Relaxed surfaces of NaLiGa4 (Immm)

Miller indices refer to the conventional cell with roughly a = 4.3 Å, b = 6.8 Å, c = 7.9 Å. A slab's termination, or an adsorbate's site, needn't be the most stable one. Unless it was free, the lattice is the bulk crystal's, which may come from another functional.

A (010) slab (12 Ga, 3 Li and 3 Na atoms), relaxed in RPBE with the first 6 atoms held:
18
Lattice="4.403 0 0 0 7.96 0 0 0 23.8311" pbc="T T F"
Ga 2.201 1.313 10.892
Ga 2.201 6.647 10.892
Ga 0 2.667 11.503
Ga 0 5.293 11.503
Na 0 0 12.939
Li 2.201 3.98 12.939
Ga 0 2.618 7.862
Ga 0 5.342 7.862
Ga 2.201 1.279 7.986
Ga 2.201 6.681 7.986
Li 0 0 9.432
Na 2.201 3.98 9.53
Ga 0 2.646 14.548
Ga 0 5.314 14.548
Ga 2.201 1.317 14.932
Ga 2.201 6.643 14.932
Li 0 0 16.038
Na 2.201 3.98 16.535

A (010) slab with O added as an adsorbate (24 Ga, 6 Li, 6 Na and 1 O atoms), relaxed in RPBE with the first 24 atoms held:
37
Lattice="-8.806 0 0 -4.403 -7.96 0 0 0 23.8311" pbc="T T F"
Ga -8.806 -5.342 6.612
Ga -4.403 -5.342 6.612
Ga -8.806 -2.618 6.612
Ga -4.403 -2.618 6.612
Ga -11.007 -6.681 6.736
Ga -6.604 -6.681 6.736
Ga -6.604 -1.279 6.736
Ga -2.201 -1.279 6.736
Li -4.403 0 8.182
Li 0 0 8.182
Na -6.604 -3.98 8.28
Na -2.201 -3.98 8.28
Ga -11.007 -6.647 9.642
Ga -6.604 -6.647 9.642
Ga -6.604 -1.313 9.642
Ga -2.201 -1.313 9.642
Ga -8.806 -5.293 10.253
Ga -4.403 -5.293 10.253
Ga -8.806 -2.667 10.253
Ga -4.403 -2.667 10.253
Li -6.604 -3.98 11.689
Li -2.201 -3.98 11.689
Na -4.403 0 11.689
Na 0 0 11.689
Ga -8.684 -5.329 13.118
Ga -4.525 -5.329 13.118
Ga -8.846 -2.717 13.289
Ga -4.363 -2.717 13.289
Ga -6.604 -1.391 13.312
Ga -11.007 -6.626 13.485
Ga -2.201 -1.349 13.758
Ga -6.604 -6.728 14.01
Na -6.604 -3.953 15.213
Na -11.007 -4.317 15.345
Li -12.731 -7.301 15.358
Li -9.284 -7.301 15.358
O -11.007 -6.667 15.465

A (010) slab with O added as an adsorbate (24 Ga, 6 Li, 6 Na and 1 O atoms), relaxed in RPBE with the first 24 atoms held:
37
Lattice="-8.806 0 0 -4.403 -7.96 0 0 0 23.8311" pbc="T T F"
Ga -8.806 -5.342 6.612
Ga -4.403 -5.342 6.612
Ga -8.806 -2.618 6.612
Ga -4.403 -2.618 6.612
Ga -11.007 -6.681 6.736
Ga -6.604 -6.681 6.736
Ga -6.604 -1.279 6.736
Ga -2.201 -1.279 6.736
Li -4.403 0 8.182
Li 0 0 8.182
Na -6.604 -3.98 8.28
Na -2.201 -3.98 8.28
Ga -11.007 -6.647 9.642
Ga -6.604 -6.647 9.642
Ga -6.604 -1.313 9.642
Ga -2.201 -1.313 9.642
Ga -8.806 -5.293 10.253
Ga -4.403 -5.293 10.253
Ga -8.806 -2.667 10.253
Ga -4.403 -2.667 10.253
Li -6.604 -3.98 11.689
Li -2.201 -3.98 11.689
Na -4.403 0 11.689
Na 0 0 11.689
Ga -8.732 -5.299 13.263
Ga -4.477 -5.299 13.263
Ga -8.88 -2.661 13.263
Ga -4.329 -2.661 13.263
Ga -11.007 -6.628 13.478
Ga -6.604 -1.332 13.478
Ga -6.604 -6.673 13.946
Ga -2.201 -1.287 13.946
Li -8.48 0 15.094
O -6.604 0 15.092
Li -4.729 0 15.094
Na -11.007 -4.033 15.266
Na -6.604 -3.927 15.266

A (010) slab (24 Ga, 6 Li and 6 Na atoms), relaxed in RPBE with the first 24 atoms held:
36
Lattice="-8.806 0 0 -4.403 -7.96 0 0 0 23.8311" pbc="T T F"
Ga -8.806 -5.342 6.612
Ga -4.403 -5.342 6.612
Ga -8.806 -2.618 6.612
Ga -4.403 -2.618 6.612
Ga -11.007 -6.681 6.736
Ga -6.604 -6.681 6.736
Ga -6.604 -1.279 6.736
Ga -2.201 -1.279 6.736
Li -4.403 0 8.182
Li 0 0 8.182
Na -6.604 -3.98 8.28
Na -2.201 -3.98 8.28
Ga -11.007 -6.647 9.642
Ga -6.604 -6.647 9.642
Ga -6.604 -1.313 9.642
Ga -2.201 -1.313 9.642
Ga -8.806 -5.293 10.253
Ga -4.403 -5.293 10.253
Ga -8.806 -2.667 10.253
Ga -4.403 -2.667 10.253
Li -6.604 -3.98 11.689
Li -2.201 -3.98 11.689
Na -4.403 0 11.689
Na 0 0 11.689
Ga -8.806 -5.32 13.217
Ga -4.403 -5.32 13.217
Ga -8.806 -2.637 13.217
Ga -4.403 -2.637 13.217
Ga -11.007 -6.653 13.743
Ga -6.604 -6.652 13.735
Ga -6.604 -1.305 13.735
Ga -2.201 -1.305 13.733
Li -8.808 -0.005 14.799
Li -4.401 -0.005 14.799
Na -6.604 -3.975 15.237
Na -2.201 -3.975 15.24

A (010) slab with CO added as an adsorbate (1 C, 24 Ga, 6 Li, 6 Na and 1 O atoms), relaxed in RPBE with the first 24 atoms held:
38
Lattice="-8.806 0 0 -4.403 -7.96 0 0 0 23.8311" pbc="T T F"
Ga -8.806 -5.342 6.612
Ga -4.403 -5.342 6.612
Ga -8.806 -2.618 6.612
Ga -4.403 -2.618 6.612
Ga -11.007 -6.681 6.736
Ga -6.604 -6.681 6.736
Ga -6.604 -1.279 6.736
Ga -2.201 -1.279 6.736
Li -4.403 0 8.182
Li 0 0 8.182
Na -6.604 -3.98 8.28
Na -2.201 -3.98 8.28
Ga -11.007 -6.647 9.642
Ga -6.604 -6.647 9.642
Ga -6.604 -1.313 9.642
Ga -2.201 -1.313 9.642
Ga -8.806 -5.293 10.253
Ga -4.403 -5.293 10.253
Ga -8.806 -2.667 10.253
Ga -4.403 -2.667 10.253
Li -6.604 -3.98 11.689
Li -2.201 -3.98 11.689
Na -4.403 0 11.689
Na 0 0 11.689
Ga -8.806 -5.316 13.21
Ga -4.403 -5.321 13.24
Ga -4.403 -2.64 13.208
Ga -8.806 -2.636 13.269
Ga -11.014 -6.65 13.722
Ga -6.598 -6.65 13.722
Ga -6.608 -1.3 13.705
Ga -2.198 -1.3 13.704
Li -8.806 -7.953 14.794
Li -0.001 -0.003 14.967
Na -6.6 -3.978 15.258
Na -2.206 -3.978 15.258
C -4.402 -7.404 16.99
O -4.4 -7.022 18.079

A (121) slab (20 Ga, 5 Li and 5 Na atoms), relaxed in r2SCAN+rVV10:
30
Lattice="5.5209 0 0 -1.8685 7.9811 0 0 0 26.0158" pbc="T T F"
Na 1.695 1.74 7.267
Ga 4.366 0.508 7.813
Li 3.502 5.717 8.058
Ga 0.966 4.491 8.152
Ga 0.695 6.956 8.517
Ga 4.574 2.843 8.726
Ga -1.383 7.949 9.701
Ga 2.617 3.701 10.125
Li 3.252 0.865 10.508
Ga 2.358 6.259 10.638
Na -0.363 5.188 10.748
Ga 0.904 2.062 11.135
Ga 4.333 2.903 12.312
Ga 1.097 6.727 12.854
Na 0 0 13.008
Li 1.826 3.991 13.008
Ga 2.555 1.254 13.161
Ga -0.681 5.078 13.703
Ga 2.749 5.919 14.881
Na 4.016 2.793 15.268
Ga 1.295 1.722 15.377
Li 0.401 7.116 15.508
Ga 1.035 4.28 15.891
Ga 5.035 0.032 16.315
Ga -0.921 5.138 17.29
Ga 2.958 1.025 17.499
Ga 2.686 3.49 17.864
Li 0.151 2.264 17.958
Ga -0.714 7.473 18.203
Na 1.958 6.242 18.749

A (011) slab (12 Ga, 3 Li and 3 Na atoms), relaxed in r2SCAN+rVV10 with the first 6 atoms held:
18
Lattice="4.2842 0 0 2.1421 5.0884 0 0 0 28.2813" pbc="T T F"
Ga 2.142 2.229 12.453
Na 0 0 13.077
Ga 4.284 2.86 13.702
Ga 4.284 4.767 15.369
Li 2.142 2.883 15.599
Ga 4.284 1 15.828
Na 4.284 4.079 7.596
Ga 4.284 1.001 8.226
Ga 2.142 2.118 8.788
Ga 2.142 4.228 10.136
Li 4.284 2.518 10.735
Ga 2.142 0.326 10.788
Ga 4.284 2.779 17.683
Na 2.142 0.594 18.054
Ga 2.142 3.531 18.896
Ga 4.284 0.619 20.272
Li 4.284 3.633 20.677
Ga 2.142 1.723 20.769

A (114) slab (56 Ga, 14 Li and 14 Na atoms), relaxed in r2SCAN+rVV10 with the first 30 atoms held:
84
Lattice="8.1969 0 0 1.2418 15.8559 0 0 0 26.8294" pbc="T T F"
Ga 0.296 2.771 11.507
Ga 0.917 10.699 11.507
Na 3.359 2.052 11.723
Na 3.98 9.98 11.723
Ga 6.422 1.333 11.939
Ga 7.043 9.261 11.939
Ga 2.5 7.301 12.485
Ga 3.121 15.229 12.485
Li 5.349 7.042 12.569
Li 5.969 14.97 12.569
Ga 8.197 6.783 12.652
Ga 8.818 14.711 12.652
Ga 3.655 4.823 13.199
Ga 4.275 12.751 13.199
Na 6.717 4.104 13.415
Na 7.338 12.032 13.415
Ga 1.584 3.385 13.631
Ga 2.204 11.313 13.631
Ga 5.238 1.425 14.177
Ga 5.859 9.353 14.177
Ga 2.738 0.907 14.344
Li 8.086 1.166 14.261
Ga 3.359 8.835 14.344
Li 8.707 9.094 14.261
Ga 7.013 6.876 14.89
Ga 7.634 14.804 14.89
Na 1.879 6.156 15.106
Na 2.5 14.084 15.106
Ga 4.942 5.437 15.323
Ga 5.563 13.365 15.323
Na 6.133 12.834 7.085
Ga 2.144 15.045 7.38
Li 3.101 0.649 7.936
Na 5.724 5.924 8.005
Ga 7.846 15.077 8.1
Ga 9.057 12.908 8.598
Ga 3.506 13.183 8.569
Ga 8.531 4.861 8.751
Ga 2.88 5.203 8.806
Ga 4.131 2.983 8.944
Ga 4.576 10.882 8.98
Ga 2.037 10.753 9.242
Ga 1.578 2.75 9.256
Li 6.781 2.847 9.425
Na 0.769 7.891 9.633
Li 7.291 10.906 9.559
Ga 5.189 0.582 9.732
Ga 5.721 8.669 9.753
Na 0.312 0.151 10.103
Ga 3.812 7.08 10.274
Ga 4.392 14.986 10.279
Ga 7.655 13.6 10.65
Ga 7.169 5.385 10.814
Ga 4.766 4.624 10.928
Ga 5.351 12.576 10.907
Li 2.403 12.948 11.209
Li 1.737 5.02 11.313
Li 3.501 3.188 15.516
Li 4.077 11.116 15.621
Ga 0.472 3.585 15.901
Ga 1.129 11.488 15.923
Ga 6.266 2.823 16.015
Ga 7.021 10.465 16.179
Ga 1.426 1.128 16.555
Ga 2.088 9.078 16.551
Na 4.926 8.057 16.726
Ga 8.245 7.626 17.098
Ga 8.956 15.395 17.076
Na 4.47 0.317 17.197
Li 7.386 13.158 17.271
Li 6.654 5.362 17.405
Ga 3.66 5.458 17.573
Ga 4.442 13.311 17.588
Ga 1.904 13.182 17.85
Ga 1.107 5.225 17.885
Ga 2.358 3.005 18.023
Ga 4.904 3.347 18.079
Ga 5.62 11.156 18.231
Ga 2.974 10.881 18.261
Ga 6.831 8.987 18.73
Na 7.711 2.285 18.825
Li 2.137 7.56 18.893
Ga 4.336 9.019 19.449
Na 8.543 11.23 19.744

A (101) slab (32 Ga, 8 Li and 8 Na atoms), relaxed in r2SCAN+rVV10 with the first 20 atoms held:
48
Lattice="5.5209 0 0 -2.6089 10.6509 0 0 0 29.7766" pbc="T T F"
Ga 0.535 2.845 12.4
Ga -1.18 5.091 12.4
Ga 1.991 8.17 12.4
Ga 0.276 10.416 12.4
Ga 4.298 1.503 13.637
Ga 2.584 3.749 13.637
Ga 0.233 6.829 13.637
Ga -1.481 9.075 13.637
Na 1.662 1.269 14.888
Li -0.37 3.931 14.888
Na 3.118 6.594 14.888
Li 1.086 9.257 14.888
Ga 4.548 1.034 16.14
Ga 2.197 4.114 16.14
Ga 0.483 6.36 16.14
Ga -1.868 9.439 16.14
Ga 0.439 2.772 17.376
Ga 4.246 5.018 17.376
Ga 1.895 8.098 17.376
Ga 0.181 10.343 17.376
Na 1.358 9.373 7.058
Li 1.491 1.161 8.02
Ga -1.463 9.066 8.539
Ga 4.24 1.455 8.596
Ga 0.039 7.045 8.707
Ga 2.716 3.517 8.759
Ga 0.399 2.948 9.825
Ga -1.143 5.094 9.802
Ga 2.023 8.186 9.819
Ga 0.325 10.295 9.893
Na 0.177 0.138 11.1
Na 1.618 5.448 11.069
Li -0.921 7.814 11.248
Li 3.201 2.33 11.265
Li 1.621 5.416 18.512
Li 0.137 0.119 18.557
Na 3.15 2.412 18.663
Na -0.898 7.723 18.715
Ga 0.373 2.85 19.938
Ga 1.884 8.147 19.939
Ga 0.22 10.272 19.919
Ga -1.217 4.981 19.965
Ga 4.589 1.001 21.14
Ga 2.21 4.168 21.139
Ga 0.703 6.177 21.1
Ga -1.957 9.623 21.125
Li 1.776 1.418 21.772
Na 0.854 8.944 22.643

A (101) slab (48 Ga, 12 Li and 12 Na atoms), relaxed in r2SCAN+rVV10 with the first 20 atoms held:
72
Lattice="5.5209 0 0 -2.6089 10.6509 0 0 0 37.2549" pbc="T T F"
Ga 4.548 1.034 16.14
Ga 2.197 4.114 16.14
Ga 0.483 6.36 16.14
Ga -1.868 9.439 16.14
Ga 0.439 2.772 17.376
Ga 4.246 5.018 17.376
Ga 1.895 8.098 17.376
Ga 0.181 10.343 17.376
Na 3.324 2.538 18.627
Li 1.292 5.2 18.627
Na -0.74 7.863 18.627
Li 2.748 10.526 18.627
Ga 2.403 0.057 19.879
Ga 0.689 2.303 19.879
Ga 3.859 5.383 19.879
Ga 2.145 7.628 19.879
Ga 4.452 0.961 21.115
Ga 2.101 4.041 21.115
Ga 0.387 6.287 21.115
Ga -1.963 9.366 21.115
Na 1.394 9.421 7.066
Li 1.507 1.173 8.057
Ga -1.417 9.085 8.543
Ga 4.244 1.45 8.643
Ga 0.099 7.074 8.688
Ga 2.735 3.532 8.787
Ga 0.385 2.988 9.822
Ga -1.131 5.152 9.771
Ga 2.077 8.194 9.807
Ga 0.357 10.28 9.951
Na 0.226 0.175 11.143
Na 1.644 5.48 11.068
Li -0.924 7.817 11.243
Li 3.153 2.277 11.287
Ga 0.501 2.941 12.41
Ga -1.15 5.091 12.363
Ga 1.974 8.222 12.392
Ga 0.346 10.356 12.481
Ga 2.61 3.754 13.625
Ga 0.239 6.834 13.631
Ga 4.292 1.541 13.656
Ga -1.476 9.062 13.657
Na 1.654 1.275 14.875
Li -0.376 3.951 14.905
Na 3.115 6.585 14.873
Li 1.107 9.251 14.918
Li 1.488 1.131 22.334
Li 2.939 6.46 22.347
Na -0.526 3.813 22.387
Na 0.923 9.136 22.375
Ga 4.045 1.33 23.611
Ga 2.363 3.544 23.615
Ga -0.04 6.673 23.613
Ga -1.726 8.883 23.607
Ga 2.258 0.013 24.822
Ga 0.623 2.148 24.831
Ga 2.055 7.501 24.834
Ga 3.686 5.354 24.863
Li 3.487 2.666 26.029
Li -0.564 7.977 25.984
Na 0.898 4.91 26.118
Na 2.389 10.227 26.163
Ga 2.279 0.01 27.392
Ga 0.608 2.13 27.382
Ga 3.651 5.355 27.435
Ga 2.088 7.491 27.431
Ga 3.968 1.462 28.594
Ga 2.37 3.482 28.619
Ga -0.026 6.694 28.599
Ga -1.527 8.716 28.566
Li -0.442 3.92 29.242
Na 1.261 0.801 30.117

A (111) slab (56 Ga, 14 Li and 14 Na atoms), relaxed in r2SCAN+rVV10:
84
Lattice="8.7771 0 0 4.1823 15.3447 0 0 0 26.2477" pbc="T T F"
Na 8.709 5.495 7.042
Li 6.297 13.571 7.553
Ga 6.416 7.325 8.016
Ga 8.336 15.228 7.98
Ga 2.243 6.969 8.179
Ga 12.703 14.64 8.185
Na 4.527 2.879 8.668
Ga 1.941 0.666 8.788
Ga 4.296 8.305 8.818
Na 6.802 10.449 8.813
Ga 6.371 0.261 9.148
Ga 8.708 7.917 9.117
Li 10.627 10.58 9.117
Ga 8.74 13.005 9.054
Li 8.434 2.802 9.221
Ga 6.575 5.077 9.162
Ga 2.124 4.714 9.331
Ga 4.383 12.39 9.297
Ga 4.333 5.822 10.202
Ga 6.479 13.518 10.283
Ga 10.932 13.121 10.399
Ga 8.73 5.477 10.503
Ga 2.125 2.451 10.641
Ga 4.333 10.134 10.615
Li 4.008 0.185 10.833
Li 6.214 7.716 10.851
Na 0.147 0.147 11.015
Na 2.328 7.848 11.016
Ga 6.456 1.95 11.076
Ga 8.696 9.568 11.077
Ga 8.678 2.969 11.926
Ga 10.878 10.698 11.85
Ga 6.447 10.113 12.135
Ga 4.245 2.488 12.169
Li 2.025 4.744 12.322
Li 4.188 12.438 12.309
Na 8.634 12.457 12.274
Na 6.505 4.779 12.382
Ga 8.619 7.183 12.411
Ga 10.695 14.784 12.39
Ga 4.272 6.485 12.729
Ga 6.361 14.173 12.764
Ga 4.301 0.069 13.483
Ga 6.39 7.757 13.519
Ga 2.043 7.059 13.837
Li 6.474 1.804 13.938
Na 4.157 9.462 13.866
Li 8.637 9.497 13.925
Ga 4.15 14.803 13.858
Na 2.028 1.784 13.973
Ga 4.215 4.129 14.113
Ga 6.417 11.754 14.079
Ga 10.761 11.273 14.322
Ga 8.561 3.544 14.397
Ga 1.966 4.674 15.17
Na 8.334 6.394 15.232
Ga 4.206 12.292 15.171
Na 10.515 14.095 15.233
Li 4.448 6.526 15.397
Li 6.654 14.057 15.414
Ga 6.329 4.108 15.633
Ga 8.537 11.791 15.607
Ga 10.709 8.765 15.745
Ga 8.507 1.121 15.849
Ga 4.183 0.724 15.964
Ga 6.329 8.42 16.046
Ga 8.538 9.527 16.917
Ga 6.279 1.852 16.95
Li 11.005 11.44 17.027
Li 8.812 3.662 17.131
Ga 1.954 6.325 17.131
Ga 4.087 9.165 17.085
Ga 4.291 13.981 17.1
Ga 1.922 1.237 17.193
Na 3.86 3.793 17.435
Ga 6.366 5.937 17.429
Ga 8.721 13.576 17.46
Na 6.135 11.363 17.58
Ga 8.419 7.272 18.068
Ga 10.918 14.947 18.062
Ga 4.246 6.917 18.232
Ga 6.508 14.358 18.267
Li 4.365 0.671 18.695
Na 10.73 8.746 19.206

A (112) slab (40 Ga, 10 Li and 10 Na atoms), relaxed in r2SCAN+rVV10 with the first 22 atoms held:
60
Lattice="7.9522 0 0 3.3361 10.5258 0 0 0 27.954" pbc="T T F"
Ga 5.166 1.444 11.665
Ga 6.834 6.707 11.665
Ga 1.19 2.388 12.554
Ga 2.858 7.651 12.554
Li 6.798 4.025 12.664
Li 8.466 9.288 12.664
Ga 2.786 0.4 12.773
Ga 4.454 5.663 12.773
Ga 6.762 1.344 13.662
Ga 8.43 6.607 13.662
Na 3.976 2.788 13.977
Na 5.644 8.051 13.977
Ga 9.142 4.231 14.292
Ga 10.81 9.494 14.292
Ga 5.166 5.175 15.181
Ga 6.834 10.438 15.181
Li 1.154 1.55 15.29
Li 2.822 6.813 15.29
Ga 6.762 3.188 15.4
Ga 8.43 8.45 15.4
Ga 2.786 4.131 16.289
Ga 4.454 9.394 16.289
Li 10.052 9.426 7.855
Ga 4.897 5.166 8.317
Ga 2.794 6.73 8.312
Na 7.47 7.168 8.271
Ga 6.519 10.222 8.325
Na 5.725 2.186 8.393
Ga 0.861 0.752 8.51
Ga 4.58 8.617 8.569
Ga 2.763 4.038 8.905
Ga 8.55 2.928 9.856
Ga 6.772 4.739 9.998
Ga 8.417 10.109 9.965
Li 2.868 1.566 10.318
Ga 9.812 8.055 10.267
Li 4.455 6.782 10.495
Ga 6.129 9.12 10.901
Ga 4.478 3.857 10.969
Na 1.67 5.218 11.34
Na 3.352 10.477 11.263
Na 7.95 5.62 16.615
Na 6.268 0.361 16.691
Ga 5.143 6.981 16.985
Ga 3.491 1.718 17.053
Li 5.165 4.056 17.459
Li 6.753 9.272 17.636
Ga 7.761 2.783 17.687
Ga 1.203 0.729 17.989
Ga 2.848 6.099 17.956
Ga 9.022 7.91 18.098
Ga 6.858 6.8 19.049
Ga 5.041 2.221 19.385
Ga 8.759 10.086 19.444
Ga 3.102 0.616 19.629
Ga 6.826 4.108 19.642
Ga 4.723 5.673 19.637
Na 3.896 8.653 19.561
Na 2.15 3.67 19.683
Li 7.521 1.412 20.099

A (141) slab (56 Ga, 14 Li and 14 Na atoms), relaxed in r2SCAN+rVV10 with the first 28 atoms held:
84
Lattice="8.7771 0 0 -0.4126 16.3885 0 0 0 25.5198" pbc="T T F"
Ga 2.151 0.35 11.218
Ga 4.329 1.693 11.245
Ga 1.945 8.544 11.218
Ga 4.122 9.887 11.245
Ga 8.717 1.479 11.723
Ga 8.511 9.673 11.723
Na 4.182 6.825 11.996
Li 8.571 6.825 11.996
Na 3.976 15.019 11.996
Li 8.365 15.019 11.996
Ga 8.631 3.977 12.268
Ga 8.424 12.171 12.268
Ga 4.242 3.763 12.747
Ga 4.036 11.957 12.747
Ga 6.42 5.105 12.773
Ga 6.213 13.3 12.773
Ga 2.031 4.891 13.252
Ga 1.825 13.085 13.252
Li 2.091 2.043 13.524
Na 6.48 2.043 13.524
Li 1.885 10.237 13.524
Na 6.273 10.237 13.524
Ga 1.945 7.389 13.796
Ga 1.738 15.584 13.796
Ga 8.717 0.324 14.302
Ga 6.333 7.175 14.275
Ga 8.511 8.518 14.302
Ga 6.127 15.369 14.275
Na 6.535 4.52 7.388
Li 1.752 12.589 7.824
Na 7.954 15.852 7.852
Ga 6.4 1.666 8.28
Na 8.366 7.872 8.419
Ga 6.2 9.995 8.493
Ga 2.073 1.217 8.62
Ga 4.174 2.745 8.584
Ga 4.021 11.099 8.577
Ga 1.92 9.696 8.737
Ga 8.641 2.541 8.884
Li 4.211 8.109 8.908
Ga 8.446 10.983 8.945
Li 4.072 16.329 8.903
Ga 4.053 13.603 9.072
Ga 4.164 5.234 9.199
Ga 1.783 14.9 9.421
Ga 8.43 13.419 9.634
Ga 8.592 5.05 9.694
Ga 1.973 6.442 9.75
Ga 6.35 6.17 10.104
Ga 6.197 14.492 10.093
Li 6.064 11.828 10.522
Li 6.357 3.426 10.56
Na 2.14 3.526 10.562
Na 2.01 11.931 10.65
Ga 6.611 0.568 10.669
Ga 6.378 8.652 10.73
Ga 4.284 0.216 14.79
Ga 4.051 8.3 14.851
Na 8.24 13.325 14.87
Na 8.522 5.342 14.958
Li 4.305 5.442 14.96
Li 4.185 13.428 14.997
Ga 4.312 2.698 15.416
Ga 4.052 10.764 15.426
Ga 8.689 2.426 15.77
Ga 2.07 3.818 15.825
Ga 1.819 11.837 15.886
Ga 8.467 10.357 16.099
Ga 6.498 3.634 16.321
Ga 6.196 11.653 16.447
Li 6.451 0.759 16.611
Ga 2.021 6.327 16.636
Li 6.177 8.928 16.617
Ga 1.803 14.273 16.575
Ga 8.329 15.561 16.782
Ga 6.488 6.123 16.936
Ga -0.188 7.651 16.9
Ga 6.229 14.157 16.942
Ga 4.049 15.262 17.027
Na 2.296 0.996 17.101
Ga 4.262 7.202 17.239
Na 2.296 9.404 17.668
Li -0.279 12.668 17.695
Na 4.127 4.348 18.132

A (112) slab (20 Ga, 5 Li and 5 Na atoms), relaxed in r2SCAN+rVV10 with the first 11 atoms held:
30
Lattice="5.5209 0 0 -2.4026 7.5806 0 0 0 27.0646" pbc="T T F"
Na 0 0 11.459
Ga 2.584 4.489 11.774
Ga 2.885 0.413 12.664
Li -0.37 5.264 12.773
Ga 4.298 2.535 12.882
Ga 2.197 6.04 13.771
Na 1.662 2.948 14.086
Ga -1.275 7.437 14.401
Ga -0.973 3.361 15.29
Li 3.695 0.632 15.4
Ga 0.439 5.483 15.509
Ga 2.752 1.715 7.565
Ga -1.088 3.471 7.984
Li -0.904 6.885 8.021
Na 1.677 4.625 8.286
Ga 4.289 0.041 8.592
Ga 0.584 1.782 8.895
Ga -1.224 4.952 10.02
Li 3.153 2.125 10.388
Ga 0.524 6.667 10.505
Ga 0.531 3.095 11.108
Ga 0.755 1.416 16.418
Na 3.236 5.809 16.496
Ga 2.86 2.695 17.158
Li -0.237 3.714 17.99
Ga 0.558 6.387 18.02
Ga 4.591 0.823 18.227
Ga 2.232 4.552 18.873
Ga -1.83 6.563 19.266
Na 1.945 1.531 19.783

A (012) slab (56 Ga, 14 Li and 14 Na atoms), relaxed in r2SCAN+rVV10 with the first 32 atoms held:
84
Lattice="8.5683 0 0 0 15.4343 0 0 0 25.5926" pbc="T T F"
Ga 2.142 3.506 10.996
Ga 6.426 3.506 10.996
Na 0 5.816 11.134
Na 4.284 5.816 11.134
Li 2.142 13.533 11.134
Li 6.426 13.533 11.134
Ga 2.142 8.127 11.272
Ga 6.426 8.127 11.272
Ga 0 15.388 11.532
Ga 4.284 15.388 11.532
Ga 2.142 1.053 12.398
Ga 6.426 1.053 12.398
Ga 0 8.315 12.658
Ga 4.284 8.315 12.658
Li 0 2.908 12.796
Li 4.284 2.908 12.796
Na 2.142 10.625 12.796
Na 6.426 10.625 12.796
Ga 0 12.936 12.934
Ga 4.284 12.936 12.934
Ga 2.142 4.763 13.195
Ga 6.426 4.763 13.195
Ga 0 5.862 14.06
Ga 4.284 5.862 14.06
Ga 2.142 13.124 14.321
Ga 6.426 13.124 14.321
Na 0 0 14.459
Na 4.284 0 14.459
Li 2.142 7.717 14.459
Li 6.426 7.717 14.459
Ga 2.142 2.31 14.597
Ga 6.426 2.31 14.597
Na 4.273 11.003 7.356
Na 0.03 11.072 7.372
Ga 4.818 5.428 7.51
Ga 4.337 7.775 7.528
Ga 3.491 3.467 8.142
Ga 6.603 8.768 8.099
Li 6.957 4.077 8.345
Ga 0.113 6.813 8.261
Ga 1.063 3.999 8.365
Ga 2.126 13.047 8.427
Ga 6.379 13.11 8.377
Ga 2.084 8.475 8.505
Na 2.08 0.777 8.625
Na 6.383 0.747 8.769
Li 2.556 6.03 8.923
Ga 6.354 6.47 9.302
Ga 4.257 14.079 9.316
Ga 8.538 14.074 9.295
Ga 2.126 10.719 9.693
Ga 6.463 10.787 9.666
Li 4.334 9.042 10
Li 8.535 9.109 10.034
Ga 8.526 2.458 10.111
Ga 4.3 2.352 10.238
Ga 4.281 11.736 10.641
Ga 0.016 11.761 10.686
Ga 4.301 9.489 14.907
Ga 8.565 9.514 14.952
Ga 0.016 3.464 15.354
Ga 4.242 3.357 15.482
Li 4.25 12.142 15.559
Li 0.05 12.209 15.594
Ga 2.179 10.463 15.927
Ga 6.41 10.532 15.899
Ga 4.254 7.176 16.298
Ga 8.542 7.171 16.276
Ga 2.07 14.778 16.292
Li 6.842 15.219 16.67
Na 2.099 5.069 16.824
Na 6.364 5.038 16.968
Ga 6.369 12.774 17.09
Li 2.674 1.737 17.247
Ga 5.349 1.816 17.228
Ga 2.095 8.139 17.216
Ga 6.41 8.203 17.165
Ga 4.398 14.436 17.33
Ga 7.777 2.348 17.451
Ga 2.32 12.481 17.495
Ga 0.535 0.387 18.084
Ga 0.054 13.475 18.066
Na 4.315 10.178 18.221
Na 8.557 10.246 18.237

A (111) slab (28 Ga, 7 Li and 7 Na atoms), relaxed in r2SCAN+rVV10 with the first 15 atoms held:
42
Lattice="7.9522 0 0 -2.308 8.4682 0 0 0 26.0991" pbc="T T F"
Ga 5.166 1.47 10.824
Ga 4.454 5.825 11.079
Ga 2.858 7.647 11.903
Ga 4.454 3.533 12.159
Li 2.822 0.769 12.308
Na 1.668 5.003 12.308
Ga -1.118 6.473 12.456
Ga 0.478 2.36 12.712
Ga -1.118 4.182 13.536
Ga 0.478 0.068 13.792
Na 5.644 1.538 13.94
Li 4.49 5.772 13.94
Ga 2.858 3.009 14.089
Ga 2.146 7.363 14.344
Ga 2.858 0.717 15.168
Na 0.367 6.881 7.028
Li 1.161 2.591 7.562
Ga -0.952 4.187 8.003
Ga 0.515 0.097 8.106
Ga 6.751 1.846 8.822
Na 4.064 3.663 8.871
Ga 5.905 6.201 9.025
Ga 1.221 4.938 9.144
Li 3.048 7.515 9.197
Ga 2.843 0.83 9.274
Ga 1.286 2.638 10.296
Ga 0.445 7.013 10.437
Li 6.835 3.989 10.834
Na 7.868 0.093 10.941
Na -0.49 6.426 15.303
Li 0.564 2.655 15.383
Ga 2.254 5.054 15.601
Ga 4.567 7.896 15.734
Ga 6.187 3.832 16.068
Ga 4.471 5.574 16.859
Ga 1.118 0.353 17.064
Ga 6.173 1.428 17.149
Li 2.097 7.509 17.125
Ga 0.489 4.78 17.476
Na 3.33 2.791 17.563
Ga -1.467 6.398 18.09
Ga 0.175 2.473 18.245
